Relaxed structures from a DFT study of N on C's site at the 30° Shockley partial in C (Fd-3m)

They can include metastable forms and reference structures, such as a clean host or a free molecule. Learned potentials proposed many of the starting structures, and made any amorphous part.

The defect in the dipole's cell (C575N, charge +1), relaxed in r2SCAN:
576
Lattice="13.4648 -12.3769 0.6472 12.7765 12.3769 -0.4994 0 0 10.0687" pbc="T T T"
C 7.856 5.919 -0.176
C 10.813 3.852 -0.057
C 16.621 4.382 -0.076
C 12.256 5.909 -0.054
C 16.611 5.913 -0.087
C 9.327 6.431 -0.111
C 18.055 6.43 -0.13
C 9.34 7.984 -0.092
C 9.403 1.783 -0.023
C 13.777 1.8 0.012
C 10.849 2.31 -0.017
C 15.212 2.32 -0.011
C 15.181 3.86 -0.044
C 12.267 4.368 -0.045
C 13.71 6.421 -0.05
C 13.718 7.961 -0.035
C 10.815 8.487 -0.043
C 15.168 8.47 -0.044
C 10.854 10.03 0.007
C 15.191 10.01 -0.008
C 12.327 10.546 0.031
C 8.116 -0.292 0.134
C 12.401 -0.262 0.085
C 9.509 0.237 0.077
C 13.835 0.256 0.065
C 8.142 -1.854 0.206
C 18.381 -4.36 0.31
C 6.736 -3.942 0.311
C 6.734 -2.455 0.302
C 5.28 -4.43 0.373
C 19.855 -3.831 0.381
C 19.857 -2.254 0.368
C 3.849 -1.86 0.467
C 21.376 -1.771 0.607
C 3.882 -0.282 0.559
C 2.501 0.25 0.623
C 2.627 1.815 0.742
C 25.876 -0.264 0.762
C 24.459 0.268 0.8
C 4.128 2.316 0.805
C 21.506 -0.218 0.874
C 4.16 3.863 0.864
C 21.668 2.391 0.995
C 21.683 3.914 1.009
C 5.643 4.358 0.978
C 7.121 6.445 1.045
C 20.232 1.907 1.12
C 8.607 3.843 1.139
C 18.786 4.415 1.112
C 18.782 5.933 1.106
C 6.024 -0.437 1.201
C 7.182 1.745 1.155
C 8.639 2.295 1.188
C 17.373 2.343 1.206
C 13.003 3.854 1.224
C 17.351 3.88 1.171
C 10.07 4.365 1.179
C 14.449 4.37 1.214
C 10.062 5.913 1.168
C 14.437 5.908 1.205
C 11.526 6.425 1.199
C 15.884 6.422 1.185
C 11.537 7.969 1.217
C 15.888 7.954 1.194
C 13 8.479 1.234
C 14.579 -0.256 1.334
C 18.893 -0.209 1.324
C 11.66 0.252 1.334
C 16.008 0.268 1.31
C 11.595 1.795 1.267
C 15.948 1.811 1.251
C 13.037 2.313 1.259
C 13.034 10.022 1.277
C 14.491 10.537 1.279
C 11.75 -10.541 1.385
C 13.206 -10.027 1.386
C 13.239 -8.484 1.43
C 14.702 -7.974 1.447
C 13.236 -3.859 1.442
C 13.202 -2.318 1.408
C 10.289 -1.815 1.418
C 14.645 -1.8 1.401
C 10.229 -0.272 1.361
C 7.346 0.202 1.352
C 10.351 -7.957 1.471
C 10.354 -6.425 1.48
C 14.713 -6.43 1.466
C 11.802 -5.912 1.46
C 16.177 -5.919 1.497
C 11.789 -4.374 1.451
C 16.169 -4.371 1.487
C 8.887 -3.882 1.496
C 17.632 -3.849 1.528
C 8.862 -2.344 1.464
C 17.6 -2.301 1.481
C 6.008 -1.909 1.55
C 19.057 -1.752 1.515
C 20.215 0.433 1.465
C 19.118 -6.452 1.62
C 7.456 -5.935 1.559
C 7.451 -4.416 1.555
C 20.596 -4.365 1.688
C 4.556 -3.917 1.656
C 4.571 -2.393 1.671
C 22.079 -3.87 1.799
C 4.735 0.213 1.794
C 22.112 -2.324 1.858
C 23.613 -1.821 1.92
C 1.782 -0.272 1.863
C 0.364 0.259 1.899
C 23.74 -0.256 2.038
C 22.36 0.277 2.1
C 4.863 1.765 2.059
C 22.392 1.857 2.195
C 6.385 2.247 2.304
C 6.384 3.823 2.287
C 20.96 4.427 2.291
C 7.856 5.918 2.341
C 19.504 2.454 2.362
C 19.503 3.94 2.354
C 7.858 4.354 2.357
C 16.622 4.383 2.441
C 16.611 5.915 2.431
C 9.327 6.43 2.408
C 18.056 6.433 2.388
C 9.34 7.983 2.426
C 18.122 0.288 2.536
C 9.394 1.782 2.497
C 13.779 1.8 2.529
C 18.097 1.851 2.462
C 10.846 2.308 2.502
C 15.214 2.321 2.506
C 10.812 3.851 2.461
C 15.182 3.86 2.473
C 12.267 4.367 2.473
C 12.256 5.909 2.464
C 13.711 6.422 2.468
C 13.72 7.963 2.482
C 10.815 8.487 2.476
C 15.174 8.473 2.473
C 10.853 10.03 2.526
C 15.204 10.015 2.508
C 13.913 -10.55 2.631
C 12.407 -0.261 2.602
C 16.73 -0.242 2.592
C 9.47 0.24 2.607
C 13.84 0.257 2.583
C 12.324 10.545 2.552
C 11.05 -10.013 2.671
C 15.385 -10.036 2.655
C 11.071 -8.474 2.708
C 15.423 -8.492 2.706
C 12.522 -7.965 2.699
C 12.529 -6.425 2.714
C 13.984 -5.914 2.719
C 9.618 -4.385 2.742
C 13.972 -4.372 2.711
C 11.058 -3.864 2.71
C 15.426 -3.857 2.723
C 11.027 -2.324 2.678
C 15.39 -2.315 2.684
C 8.119 -1.835 2.728
C 12.463 -1.804 2.656
C 16.836 -1.788 2.691
C 8.025 -0.301 2.662
C 16.899 -7.989 2.756
C 8.184 -6.435 2.794
C 16.911 -6.436 2.775
C 9.629 -5.916 2.752
C 18.383 -5.925 2.842
C 18.382 -4.362 2.826
C 6.716 -3.898 2.833
C 6.701 -2.354 2.824
C 5.277 -4.419 2.892
C 19.858 -3.834 2.895
C 19.862 -2.265 2.876
C 3.884 -1.86 2.983
C 21.397 -1.782 3.105
C 3.987 -0.302 3.065
C 2.548 0.245 3.124
C 20.273 0.431 3.179
C 25.869 -0.263 3.29
C 21.587 -0.225 3.312
C 24.453 0.268 3.323
C 2.638 1.81 3.254
C 4.133 2.309 3.317
C 4.163 3.86 3.379
C 20.259 1.906 3.535
C 21.681 2.399 3.487
C 21.689 3.918 3.519
C 5.644 4.357 3.494
C 18.786 4.417 3.634
C 18.782 5.934 3.63
C 7.121 6.445 3.563
C 7.16 1.738 3.683
C 8.632 2.289 3.707
C 17.374 2.344 3.722
C 8.603 3.84 3.658
C 13.004 3.854 3.742
C 17.351 3.88 3.693
C 10.069 4.364 3.697
C 14.449 4.37 3.732
C 10.061 5.913 3.685
C 14.437 5.908 3.722
C 11.526 6.424 3.717
C 15.883 6.421 3.703
C 11.537 7.969 3.734
C 15.886 7.952 3.713
C 18.968 -0.206 3.763
C 11.664 0.252 3.844
C 16.006 0.268 3.834
C 11.596 1.795 3.783
C 15.949 1.811 3.773
C 13.038 2.313 3.775
C 13 8.479 3.751
C 13.034 10.022 3.792
C 14.493 10.537 3.793
C 11.749 -10.541 3.904
C 13.205 -10.026 3.906
C 13.239 -8.483 3.948
C 13.202 -2.318 3.927
C 10.291 -1.815 3.93
C 14.645 -1.8 3.92
C 10.236 -0.27 3.869
C 14.578 -0.257 3.861
C 7.27 0.201 3.937
C 10.354 -7.955 3.985
C 14.702 -7.973 3.965
C 10.356 -6.424 3.997
C 14.713 -6.429 3.983
C 11.803 -5.911 3.978
C 16.178 -5.918 4.015
C 11.79 -4.374 3.969
C 16.17 -4.369 4.004
C 8.888 -3.882 4.007
C 13.236 -3.858 3.96
C 17.636 -3.846 4.043
C 8.864 -2.344 3.976
C 17.608 -2.295 3.994
C 19.078 -1.745 4.018
C 19.118 -6.453 4.137
C 7.457 -5.935 4.069
C 7.451 -4.416 4.063
C 20.595 -4.366 4.204
C 4.552 -3.92 4.18
C 4.561 -2.401 4.208
C 5.982 -1.906 4.161
C 22.076 -3.869 4.317
C 22.107 -2.32 4.373
C 23.602 -1.818 4.44
C 1.79 -0.272 4.372
C 4.656 0.219 4.378
C 0.369 0.258 4.408
C 5.969 -0.434 4.525
C 23.699 -0.253 4.566
C 22.28 0.296 4.608
C 4.842 1.774 4.589
C 22.365 1.855 4.708
C 6.378 2.259 4.825
C 6.381 3.827 4.805
C 20.963 4.419 4.805
C 19.532 2.368 4.857
C 19.523 3.901 4.865
C 7.857 4.355 4.875
C 7.856 5.919 4.859
C 16.611 5.913 4.949
C 9.327 6.431 4.925
C 18.056 6.43 4.907
C 9.339 7.985 4.943
C 18.212 0.305 5.028
C 9.403 1.783 5.011
C 13.778 1.8 5.047
C 18.122 1.834 4.973
C 10.849 2.31 5.018
C 15.214 2.321 5.024
C 10.813 3.852 4.978
C 15.182 3.86 4.991
C 12.267 4.368 4.99
C 16.621 4.382 4.959
C 12.256 5.909 4.981
C 13.71 6.421 4.985
C 13.718 7.961 5
C 10.814 8.488 4.993
C 15.168 8.47 4.991
C 10.851 10.032 5.042
C 15.191 10.009 5.027
C 13.914 -10.551 5.145
C 12.401 -0.262 5.121
C 16.773 -0.245 5.099
C 9.509 0.237 5.111
C 13.836 0.256 5.102
C 12.324 10.546 5.068
C 11.039 -10.017 5.187
C 15.387 -10.037 5.171
C 11.067 -8.476 5.225
C 15.424 -8.493 5.222
C 12.52 -7.966 5.217
C 12.528 -6.426 5.232
C 13.984 -5.914 5.236
C 13.973 -4.371 5.228
C 11.056 -3.864 5.228
C 15.429 -3.856 5.24
C 11.024 -2.324 5.196
C 15.396 -2.312 5.201
C 8.142 -1.854 5.24
C 12.461 -1.804 5.173
C 16.849 -1.787 5.206
C 8.116 -0.292 5.168
C 16.899 -7.99 5.272
C 8.182 -6.434 5.311
C 16.911 -6.437 5.291
C 9.628 -5.917 5.269
C 9.616 -4.385 5.26
C 18.381 -4.362 5.343
C 6.736 -3.942 5.346
C 6.734 -2.455 5.338
C 18.382 -5.926 5.359
C 5.28 -4.43 5.409
C 19.854 -3.834 5.412
C 19.855 -2.262 5.393
C 3.849 -1.86 5.503
C 21.37 -1.781 5.62
C 3.882 -0.282 5.595
C 2.5 0.25 5.659
C 25.869 -0.264 5.802
C 21.48 -0.234 5.826
C 24.446 0.269 5.835
C 2.626 1.815 5.777
C 4.128 2.316 5.84
C 4.16 3.863 5.899
C 21.673 2.391 6.014
C 21.683 3.912 6.039
C 5.643 4.358 6.013
C 20.25 1.889 6.125
C 18.79 4.405 6.145
C 18.785 5.928 6.143
C 7.121 6.446 6.08
C 6.025 -0.437 6.236
C 20.231 0.429 6.198
C 7.182 1.745 6.19
C 8.638 2.295 6.222
C 17.38 2.339 6.237
C 8.607 3.843 6.174
C 17.354 3.875 6.206
C 10.07 4.366 6.214
C 14.45 4.37 6.249
C 10.061 5.914 6.202
C 14.438 5.908 6.239
C 11.525 6.425 6.234
C 15.885 6.421 6.22
C 15.888 7.954 6.229
C 16.02 0.268 6.343
C 11.595 1.795 6.302
C 15.954 1.81 6.284
C 13.038 2.313 6.293
C 13.004 3.854 6.259
C 11.536 7.97 6.252
C 12.999 8.48 6.269
C 13.031 10.023 6.311
C 14.489 10.537 6.314
C 11.745 -10.541 6.419
C 13.204 -10.028 6.422
C 13.203 -2.317 6.443
C 14.648 -1.799 6.435
C 10.229 -0.272 6.396
C 14.585 -0.257 6.37
C 18.939 -0.218 6.363
C 7.346 0.202 6.386
C 11.66 0.252 6.369
C 13.238 -8.484 6.464
C 10.351 -7.959 6.503
C 14.702 -7.974 6.482
C 10.354 -6.426 6.514
C 14.713 -6.429 6.5
C 11.802 -5.912 6.495
C 16.178 -5.918 6.532
C 11.79 -4.375 6.486
C 16.17 -4.369 6.522
C 8.887 -3.882 6.53
C 13.237 -3.858 6.476
C 8.861 -2.345 6.499
C 17.606 -2.298 6.515
C 10.289 -1.815 6.453
C 19.07 -1.755 6.55
C 7.457 -5.937 6.594
C 7.451 -4.417 6.59
C 17.635 -3.848 6.562
C 6.008 -1.909 6.585
C 19.118 -6.451 6.655
C 20.594 -4.364 6.722
C 4.557 -3.917 6.691
C 4.571 -2.394 6.706
C 22.074 -3.865 6.834
C 4.735 0.213 6.829
C 22.104 -2.312 6.89
C 1.779 -0.272 6.899
C 0.358 0.259 6.934
C 23.599 -1.816 6.954
C 23.701 -0.253 7.072
C 4.863 1.765 7.094
C 22.302 0.305 7.152
C 22.376 1.856 7.233
C 6.385 2.247 7.339
C 6.384 3.823 7.321
C 20.96 4.417 7.325
C 19.509 2.411 7.399
C 19.511 3.915 7.387
C 7.858 4.355 7.392
C 7.856 5.919 7.376
C 9.326 6.433 7.442
C 18.058 6.429 7.423
C 9.394 1.782 7.531
C 18.106 1.84 7.496
C 10.846 2.308 7.536
C 15.217 2.319 7.54
C 10.811 3.851 7.495
C 15.184 3.859 7.507
C 12.267 4.367 7.507
C 16.624 4.38 7.475
C 12.256 5.91 7.498
C 16.612 5.913 7.465
C 13.711 6.422 7.502
C 9.338 7.988 7.461
C 13.719 7.963 7.516
C 10.812 8.49 7.51
C 15.173 8.473 7.507
C 15.203 10.014 7.542
C 12.408 -0.261 7.636
C 16.75 -0.243 7.626
C 9.469 0.239 7.642
C 13.842 0.257 7.616
C 18.156 0.295 7.572
C 13.781 1.8 7.563
C 10.847 10.034 7.561
C 12.319 10.546 7.585
C 13.909 -10.551 7.666
C 11.042 -10.015 7.706
C 15.384 -10.036 7.69
C 11.067 -8.476 7.743
C 15.423 -8.492 7.741
C 12.52 -7.967 7.734
C 12.528 -6.426 7.749
C 13.973 -4.372 7.745
C 11.058 -3.865 7.745
C 11.027 -2.325 7.713
C 15.394 -2.313 7.719
C 12.463 -1.805 7.69
C 16.844 -1.786 7.726
C 8.025 -0.301 7.696
C 16.899 -7.989 7.79
C 8.183 -6.44 7.828
C 16.911 -6.436 7.809
C 9.628 -5.92 7.786
C 13.983 -5.914 7.753
C 9.618 -4.387 7.777
C 15.428 -3.856 7.758
C 8.119 -1.835 7.762
C 18.383 -5.924 7.877
C 5.277 -4.421 7.926
C 18.382 -4.36 7.861
C 6.717 -3.9 7.867
C 19.858 -3.833 7.932
C 6.701 -2.354 7.858
C 19.861 -2.262 7.914
C 3.884 -1.86 8.017
C 21.378 -1.771 8.146
C 3.987 -0.302 8.099
C 2.547 0.245 8.157
C 25.858 -0.263 8.32
C 2.638 1.81 8.288
C 21.534 -0.209 8.379
C 24.433 0.272 8.362
C 4.133 2.309 8.351
C 4.163 3.86 8.413
N 20.244 0.432 8.467
C 21.671 2.385 8.534
C 5.644 4.357 8.528
C 20.248 1.884 8.609
C 21.679 3.91 8.557
C 7.121 6.446 8.598
C 7.16 1.738 8.717
C 8.632 2.289 8.741
C 8.603 3.84 8.692
C 17.353 3.875 8.727
C 10.069 4.364 8.73
C 18.789 4.404 8.67
C 10.061 5.913 8.719
C 18.784 5.927 8.662
C 11.525 6.425 8.75
C 15.884 6.42 8.736
C 15.887 7.952 8.747
C 18.969 -0.202 8.84
C 11.596 1.795 8.816
C 15.951 1.81 8.806
C 13.039 2.313 8.809
C 17.376 2.339 8.762
C 13.004 3.854 8.775
C 14.45 4.37 8.765
C 14.437 5.907 8.756
C 11.537 7.969 8.767
C 13 8.48 8.784
C 13.034 10.023 8.825
C 14.493 10.537 8.826
C 11.741 -10.541 8.941
C 13.202 -10.027 8.94
C 10.236 -0.271 8.902
C 14.58 -0.257 8.892
C 11.664 0.251 8.877
C 16.011 0.266 8.868
C 13.237 -8.484 8.982
C 10.349 -7.961 9.022
C 14.701 -7.973 8.999
C 10.353 -6.428 9.032
C 14.713 -6.428 9.018
C 11.801 -5.913 9.012
C 16.179 -5.917 9.049
C 11.789 -4.375 9.003
C 16.171 -4.367 9.039
C 8.887 -3.883 9.041
C 13.236 -3.859 8.994
C 8.863 -2.345 9.01
C 13.202 -2.318 8.961
C 17.609 -2.289 9.031
C 10.291 -1.815 8.964
C 14.645 -1.8 8.954
C 7.27 0.201 8.971
C 7.457 -5.938 9.103
C 7.451 -4.418 9.097
C 17.639 -3.843 9.079
C 19.088 -1.742 9.066
C 19.118 -6.452 9.172
C 20.594 -4.363 9.241
C 4.552 -3.921 9.213
C 4.561 -2.401 9.242
C 5.982 -1.906 9.195
C 22.074 -3.864 9.353
C 22.102 -2.31 9.416
C 1.79 -0.272 9.402
C 4.656 0.219 9.412
C 0.368 0.259 9.439
C 23.598 -1.815 9.477
C 5.969 -0.434 9.559
C 23.69 -0.251 9.608
C 4.842 1.774 9.623
C 22.26 0.299 9.68
C 22.359 1.854 9.758
C 6.381 3.827 9.84
C 20.96 4.416 9.844
C 6.378 2.259 9.859
C 19.528 2.36 9.927
C 19.52 3.899 9.904
C 7.857 4.355 9.909
C 18.114 1.833 10.015
C 16.766 -0.245 10.134
C 18.202 0.298 10.095
C 13.914 -10.551 10.179
C 11.036 -10.018 10.227
C 15.387 -10.037 10.204
C 11.024 -2.324 10.23
C 15.393 -2.313 10.235
C 12.46 -1.805 10.207
C 16.845 -1.787 10.242
C 11.065 -8.477 10.261
C 15.424 -8.493 10.256
C 12.519 -7.967 10.251
C 16.899 -7.99 10.306
C 8.181 -6.436 10.346
C 12.527 -6.427 10.266
C 16.912 -6.437 10.326
C 9.627 -5.918 10.304
C 13.983 -5.914 10.27
C 9.615 -4.385 10.294
C 13.972 -4.372 10.262
C 11.056 -3.864 10.262
C 15.428 -3.856 10.274
C 18.383 -5.925 10.393
